Relaxed surfaces of PbCd14Te16 (P-42m)

Miller indices refer to the conventional cell with roughly a = 6.5 Å, c = 25.7 Å. A slab's termination, or an adsorbate's site, needn't be the most stable one. Unless it was free, the lattice is the bulk crystal's, which may come from another functional.

A (001) slab (28 Cd, 2 Pb and 32 Te atoms), relaxed in r2SCAN+rVV10:
62
Lattice="9.1794 0 0 0 9.1794 0 0 0 40.1759" pbc="T T F"
Pb 0 0 6.978
Te 2.394 0 8.605
Te 6.785 0 8.605
Te 1.394 4.59 8.649
Te 7.786 4.59 8.649
Cd 2.094 2.28 10.268
Cd 7.085 2.28 10.268
Cd 2.094 6.9 10.268
Cd 7.085 6.9 10.268
Te 4.59 2.361 11.679
Te 4.59 6.819 11.679
Te 0 2.228 12.119
Te 0 6.951 12.119
Cd 4.59 0 13.275
Cd 4.59 4.59 13.427
Cd 0 4.59 13.626
Cd 0 0 13.823
Te 2.439 0 15.178
Te 6.741 0 15.178
Te 2.356 4.59 15.161
Te 6.823 4.59 15.161
Cd 2.344 2.304 16.809
Cd 6.835 2.304 16.809
Cd 2.344 6.875 16.809
Cd 6.835 6.875 16.809
Te 0 2.317 18.393
Te 0 6.863 18.393
Te 4.59 2.323 18.504
Te 4.59 6.857 18.504
Cd 0 0 19.996
Cd 4.59 0 20.088
Cd 0 4.59 20.088
Cd 4.59 4.59 20.18
Te 2.267 0 21.672
Te 6.912 0 21.672
Te 2.273 4.59 21.783
Te 6.906 4.59 21.783
Cd 2.285 2.245 23.367
Cd 6.894 2.245 23.367
Cd 2.285 6.934 23.367
Cd 6.894 6.934 23.367
Te 0 2.233 25.015
Te 4.59 2.151 24.998
Te 0 6.946 25.015
Te 4.59 7.028 24.998
Cd 4.59 4.59 26.353
Cd 0 4.59 26.55
Cd 0 0 26.749
Cd 4.59 0 26.901
Te 2.362 4.59 28.057
Te 6.818 4.59 28.057
Te 2.229 0 28.496
Te 6.95 0 28.496
Cd 2.31 2.496 29.908
Cd 6.869 2.496 29.908
Cd 2.31 6.684 29.908
Cd 6.869 6.684 29.908
Te 0 3.196 31.527
Te 0 5.984 31.527
Te 4.59 2.195 31.571
Te 4.59 6.984 31.571
Pb 4.59 4.59 33.198

A (001) slab (14 Cd, 1 Pb and 16 Te atoms), relaxed in r2SCAN+rVV10 with the first 20 atoms held:
31
Lattice="6.4908 0 0 0 6.4908 0 0 0 38.7765" pbc="T T F"
Te 4.865 1.626 11.897
Te 1.626 4.865 11.897
Cd 0 0 13.528
Cd 3.245 3.245 13.538
Te 1.621 1.621 15.172
Te 4.87 4.87 15.172
Cd 3.245 0 16.811
Cd 0 3.245 16.811
Te 4.868 1.623 18.449
Te 1.623 4.868 18.449
Cd 0 0 20.088
Cd 3.245 3.245 20.088
Te 1.623 1.623 21.727
Te 4.868 4.868 21.727
Cd 3.245 0 23.365
Cd 0 3.245 23.365
Te 4.87 1.621 25.004
Te 1.621 4.87 25.004
Cd 0 0 26.648
Cd 3.245 3.245 26.638
Pb 0 0 7.019
Te 1.726 1.726 8.57
Te 4.765 4.765 8.57
Cd 3.245 0 10.259
Cd 0 3.245 10.259
Te 1.581 1.581 28.284
Te 4.91 4.91 28.284
Cd 3.245 0 29.955
Cd 0 3.245 29.955
Te 4.239 2.251 31.547
Te 2.251 4.239 31.547

A (104) slab (42 Cd, 3 Pb and 48 Te atoms), relaxed in r2SCAN+rVV10 with the first 31 atoms held:
93
Lattice="6.4908 0 0 0 36.5713 0 0 0 26.2318" pbc="T T F"
Cd 3.245 2.152 11.828
Te 1.621 4.457 11.845
Cd 3.245 34.106 11.781
Te 1.626 36.419 11.804
Cd 3.245 6.762 11.866
Te 1.623 9.068 11.887
Cd 3.245 11.374 11.907
Te 1.623 13.679 11.928
Cd 3.245 15.986 11.948
Te 1.777 27.631 11.948
Te 1.777 31.687 11.866
Te 1.621 18.29 11.97
Cd 3.245 20.595 11.986
Te 1.626 22.9 12.01
Cd 3.245 25.213 12.033
Te 4.714 29.602 13.935
Te 4.87 2.15 14.132
Cd 0 31.802 14.067
Te 4.865 34.11 14.094
Cd 0 36.413 14.107
Cd 0 4.457 14.152
Te 4.868 6.763 14.172
Cd 0 9.07 14.193
Te 4.868 11.376 14.213
Cd 0 13.682 14.234
Pb 0 27.355 14.193
Te 4.87 15.989 14.253
Cd 0 18.297 14.278
Te 4.865 20.6 14.291
Cd 0 22.909 14.319
Te 4.714 25.108 14.45
Te 1.552 4.375 7.021
Te 1.5 9.04 7.047
Te 1.495 13.663 7.091
Te 1.492 18.272 7.13
Te 1.501 22.872 7.176
Te 1.53 27.456 7.221
Te 1.567 31.972 7.364
Te 2.154 36.023 7.617
Cd 2.804 6.722 7.821
Cd 2.795 11.349 7.873
Cd 2.795 15.964 7.919
Cd 2.831 2.126 7.972
Cd 2.799 20.563 7.961
Cd 2.813 25.156 8.026
Cd 2.829 29.697 8.222
Te 4.249 34.481 9.052
Cd 0.125 4.509 9.432
Cd 0.099 9.076 9.477
Cd 0.094 13.678 9.519
Cd 6.473 36.273 9.477
Te 5.05 2.178 9.633
Te 4.929 6.773 9.596
Te 4.927 11.37 9.64
Cd 0.096 18.284 9.561
Cd 0.095 22.895 9.597
Cd 0.093 27.545 9.617
Te 4.928 15.977 9.683
Te 4.931 20.585 9.723
Pb 6.352 32.25 9.685
Te 4.949 25.198 9.784
Te 4.851 29.704 10.076
Te 1.681 4.45 16.413
Te 1.865 23.125 16.41
Cd 3.307 29.479 16.425
Te 1.649 31.795 16.362
Te 1.669 36.422 16.383
Cd 3.339 2.141 16.538
Te 1.685 9.068 16.453
Te 1.687 13.693 16.493
Te 1.717 18.345 16.529
Te 1.744 27.083 16.465
Cd 3.292 34.097 16.49
Cd 3.332 6.755 16.58
Cd 3.332 11.379 16.62
Cd 3.326 16.016 16.654
Cd 3.292 20.747 16.663
Cd 5.905 27.235 18.007
Cd 5.995 31.784 18.103
Cd 6.023 36.404 18.139
Cd 6.036 4.44 18.176
Cd 6.036 9.055 18.213
Cd 6.036 13.672 18.248
Cd 6.049 18.269 18.264
Te 4.52 24.861 18.422
Pb 0.226 23.006 18.917
Te 4.644 29.513 18.908
Te 4.709 34.1 18.91
Te 4.73 2.136 18.971
Te 4.74 6.743 19.003
Te 4.742 11.357 19.042
Te 4.841 20.64 19.003
Te 4.743 15.973 19.075

A (110) slab (42 Cd, 3 Pb and 48 Te atoms), relaxed in r2SCAN+rVV10 with the first 31 atoms held:
93
Lattice="9.1794 0 0 0 25.7559 0 0 0 26.112" pbc="T T F"
Pb 0 0 11.8
Te 2.299 4.687 11.8
Te 6.88 4.687 11.8
Cd 0 6.318 11.8
Cd 4.59 6.328 11.8
Te 2.295 11.239 11.8
Te 6.884 11.239 11.8
Cd 0 12.878 11.8
Cd 4.59 12.878 11.8
Te 2.293 17.794 11.8
Te 6.887 17.794 11.8
Cd 0 19.438 11.8
Cd 4.59 19.428 11.8
Te 2.513 24.357 11.8
Te 6.667 24.357 11.8
Te 4.59 1.399 13.877
Cd 2.295 3.042 14.095
Cd 6.885 3.042 14.095
Te 0 7.962 14.092
Te 4.59 7.962 14.097
Cd 2.295 9.601 14.095
Cd 6.885 9.601 14.095
Te 0 14.517 14.095
Te 4.59 14.517 14.094
Cd 2.295 16.155 14.095
Cd 6.885 16.155 14.095
Te 0 21.068 14.099
Te 4.59 21.068 14.09
Cd 2.295 22.714 14.095
Cd 6.885 22.714 14.095
Te 0 1.399 14.312
Te 2.296 4.516 7.002
Te 6.883 4.516 7.002
Te 2.294 11.105 6.992
Te 6.886 11.105 6.992
Te 2.315 17.643 6.974
Te 6.864 17.643 6.974
Te 2.179 24.288 7.092
Te 7.001 24.288 7.092
Cd 0 18.924 7.749
Cd 0 5.837 7.797
Cd 4.59 5.819 7.827
Cd 0 12.418 7.801
Cd 4.59 12.415 7.8
Cd 4.59 18.987 7.796
Pb 4.59 25.36 7.878
Te 0 1.369 9.295
Cd 2.228 3.1 9.428
Cd 6.951 3.1 9.428
Cd 2.293 9.677 9.407
Cd 6.886 9.677 9.407
Cd 2.297 16.238 9.404
Cd 6.882 16.238 9.404
Te 0 8.001 9.532
Te 4.59 8.006 9.533
Te 0 14.574 9.541
Te 4.59 14.57 9.542
Te 0 21.087 9.491
Te 4.59 21.127 9.55
Cd 2.256 22.776 9.466
Cd 6.923 22.776 9.466
Te 4.59 1.547 9.931
Te 2.291 4.735 16.351
Te 6.889 4.735 16.351
Te 2.295 11.294 16.353
Te 6.884 11.294 16.353
Te 2.297 17.84 16.351
Te 6.882 17.84 16.351
Te 2.019 24.382 16.382
Te 7.16 24.382 16.382
Pb 4.59 25.717 16.369
Cd 0 6.401 16.482
Cd 4.59 6.399 16.497
Cd 0 12.96 16.493
Cd 4.59 12.961 16.493
Cd 0 19.5 16.486
Cd 4.59 19.507 16.485
Cd 2.292 9.136 18.094
Cd 6.888 9.136 18.094
Cd 2.296 15.691 18.1
Cd 6.884 15.691 18.1
Cd 2.324 22.207 18.061
Cd 6.855 22.207 18.061
Cd 2.07 2.668 18.193
Cd 7.109 2.668 18.193
Te 4.59 1.455 18.806
Te 0 7.822 18.902
Te 4.59 7.83 18.906
Te 0 14.383 18.909
Te 4.59 14.381 18.912
Te 0 20.926 18.887
Te 4.59 20.9 18.924
Te 0 1.408 19.321

A (111) slab (42 Cd, 3 Pb and 48 Te atoms), relaxed in r2SCAN+rVV10 with the first 35 atoms held:
93
Lattice="9.1794 0 0 4.5897 26.1617 0 0 0 27.7293" pbc="T T F"
Cd 6.885 21.154 11.482
Cd 11.474 21.154 11.482
Te 2.295 9.455 11.729
Te 6.884 9.455 11.729
Cd 4.59 11.068 12.016
Cd 9.179 11.068 12.016
Te 9.179 25.565 12.047
Cd 2.295 0.982 12.55
Cd 6.885 0.982 12.55
Te 4.59 25.488 12.476
Te 6.887 15.907 12.878
Te 11.472 15.907 12.878
Cd 4.59 17.516 13.165
Cd 9.179 17.526 13.167
Te 4.59 5.825 13.415
Te 9.179 5.826 13.411
Cd 2.295 7.439 13.7
Cd 6.885 7.439 13.7
Te 6.667 22.368 14.03
Te 11.692 22.368 14.03
Pb 9.179 23.746 14.275
Te 4.59 12.278 14.562
Te 9.179 12.278 14.563
Cd 6.885 13.892 14.85
Cd 11.474 13.892 14.85
Te 2.291 2.199 15.098
Te 6.889 2.199 15.098
Cd 4.59 3.805 15.384
Cd 9.179 3.814 15.385
Te 4.59 18.729 15.708
Te 9.179 18.728 15.716
Cd 6.885 20.348 16.001
Cd 11.474 20.348 16.001
Te 2.295 8.65 16.247
Te 6.885 8.65 16.247
Te 2.295 10.129 7.041
Te 6.885 10.129 7.041
Te 9.179 0.142 7.693
Cd 4.59 11.265 8.043
Cd 9.179 11.265 8.043
Te 6.885 16.557 8.076
Te 11.473 16.557 8.076
Te 9.179 25.684 8.184
Te 9.179 6.591 8.649
Te 4.59 6.589 8.654
Cd 2.404 1.089 8.804
Cd 6.775 1.089 8.804
Cd 2.296 8.183 9.117
Cd 6.883 8.183 9.117
Cd 4.59 17.711 9.082
Cd 9.179 17.71 9.09
Te 6.987 22.935 9.299
Te 11.372 22.935 9.299
Pb 4.59 24.326 9.823
Te 4.59 13.129 10.106
Te 9.179 13.129 10.107
Cd 6.884 14.788 10.253
Cd 11.475 14.788 10.253
Te 2.3 3.106 10.68
Te 6.88 3.106 10.68
Cd 4.59 4.808 10.723
Cd 9.179 4.801 10.708
Te 4.59 19.518 11.183
Te 9.179 19.52 11.184
Te 4.59 24.619 16.431
Cd 4.59 10.352 16.649
Cd 9.179 10.353 16.653
Cd 2.208 0.059 17.004
Cd 6.972 0.059 17.004
Te 9.179 24.677 16.972
Te 6.886 15.152 17.367
Te 11.473 15.152 17.367
Cd 2.31 6.3 17.581
Cd 6.87 6.3 17.581
Cd 4.59 16.788 17.796
Cd 9.179 16.796 17.805
Te 4.59 4.837 18.119
Te 9.179 4.874 18.107
Te 7.053 21.63 18.503
Te 11.306 21.63 18.503
Cd 2.296 12.745 18.714
Cd 6.883 12.745 18.714
Pb 4.59 23.277 19.106
Cd 4.59 2.211 19.177
Cd 9.179 2.28 19.191
Te 4.59 11.285 19.284
Te 9.179 11.289 19.286
Te 2.275 0.896 19.764
Te 6.905 0.896 19.764
Cd 6.864 19.203 19.756
Cd 11.495 19.203 19.756
Te 4.59 17.737 20.416
Te 9.179 17.763 20.407

A (111) slab (42 Cd, 3 Pb and 48 Te atoms), relaxed in r2SCAN+rVV10 with the first 35 atoms held:
93
Lattice="9.1794 0 0 4.5897 26.1617 0 0 0 27.7293" pbc="T T F"
Cd 6.885 21.154 11.482
Cd 11.474 21.154 11.482
Te 2.295 9.455 11.729
Te 6.884 9.455 11.729
Cd 4.59 11.068 12.016
Cd 9.179 11.068 12.016
Te 9.179 25.565 12.047
Cd 2.295 0.982 12.55
Cd 6.885 0.982 12.55
Te 4.59 25.488 12.476
Te 6.887 15.907 12.878
Te 11.472 15.907 12.878
Cd 4.59 17.516 13.165
Cd 9.179 17.526 13.167
Te 4.59 5.825 13.415
Te 9.179 5.826 13.411
Cd 2.295 7.439 13.7
Cd 6.885 7.439 13.7
Te 6.667 22.368 14.03
Te 11.692 22.368 14.03
Pb 9.179 23.746 14.275
Te 4.59 12.278 14.562
Te 9.179 12.278 14.563
Cd 6.885 13.892 14.85
Cd 11.474 13.892 14.85
Te 2.291 2.199 15.098
Te 6.889 2.199 15.098
Cd 4.59 3.805 15.384
Cd 9.179 3.814 15.385
Te 4.59 18.729 15.708
Te 9.179 18.728 15.716
Cd 6.885 20.348 16.001
Cd 11.474 20.348 16.001
Te 2.295 8.65 16.247
Te 6.885 8.65 16.247
Te 2.295 10.135 7.045
Te 6.884 10.135 7.045
Te 9.179 0.148 7.701
Cd 4.59 11.267 8.046
Cd 9.179 11.266 8.046
Te 6.885 16.567 8.081
Te 11.474 16.567 8.081
Te 9.179 25.765 8.117
Te 9.179 6.596 8.649
Te 4.59 6.592 8.657
Cd 2.406 1.129 8.781
Cd 6.774 1.129 8.781
Cd 2.296 8.179 9.114
Cd 6.884 8.179 9.114
Cd 4.59 17.718 9.088
Cd 9.179 17.714 9.095
Te 6.998 22.94 9.318
Te 11.361 22.94 9.318
Pb 4.59 24.323 9.817
Te 4.59 13.133 10.11
Te 9.179 13.132 10.11
Cd 6.884 14.787 10.25
Cd 11.474 14.787 10.25
Te 2.297 3.113 10.691
Te 6.883 3.113 10.691
Cd 4.59 4.806 10.723
Cd 9.179 4.806 10.708
Te 4.59 19.52 11.195
Te 9.179 19.523 11.193
Te 4.59 24.618 16.425
Cd 4.59 10.351 16.648
Cd 9.179 10.353 16.652
Cd 2.216 0.062 16.995
Cd 6.963 0.062 16.995
Te 9.179 24.681 16.968
Te 6.884 15.153 17.367
Te 11.475 15.153 17.367
Cd 2.313 6.301 17.581
Cd 6.866 6.301 17.581
Cd 4.59 16.788 17.798
Cd 9.179 16.79 17.801
Te 4.59 4.833 18.122
Te 9.179 4.878 18.107
Te 7.09 21.624 18.508
Te 11.269 21.624 18.508
Cd 2.296 12.746 18.714
Cd 6.883 12.746 18.714
Pb 4.59 23.205 19.046
Cd 4.59 2.207 19.178
Cd 9.179 2.288 19.186
Te 4.59 11.287 19.284
Te 9.179 11.291 19.285
Te 2.27 0.891 19.753
Te 6.91 0.891 19.753
Cd 6.868 19.19 19.752
Cd 11.491 19.19 19.752
Te 4.59 17.742 20.419
Te 9.179 17.753 20.406
